Relaxed crystal structures

Tl2PbO4 (Fd-3m), relaxed in r2SCAN:
{"group": "Fd-3m", "origin": 2, "cell": {"a": 9.766}, "sites": [["Tl", "16c", 0, 0, 0], ["Pb", "8b", 0.375, 0.375, 0.375], ["O", "32e", 0.2346, 0.2346, 0.2346]]}

Tl2PbO4 (Pnma), relaxed in r2SCAN:
{"group": "Pnma", "cell": {"a": 10.153, "b": 3.421, "c": 11.98}, "sites": [["Pb", "4c", 0.7661, 0.25, 0.6451], ["Tl", "4c", 0.4185, 0.25, 0.1114], ["Tl", "4c", 0.4276, 0.25, 0.6094], ["O", "4c", 0.2101, 0.25, 0.1679], ["O", "4c", 0.1227, 0.25, 0.4757], ["O", "4c", 0.5006, 0.25, 0.7892], ["O", "4c", 0.4196, 0.25, 0.4239]]}
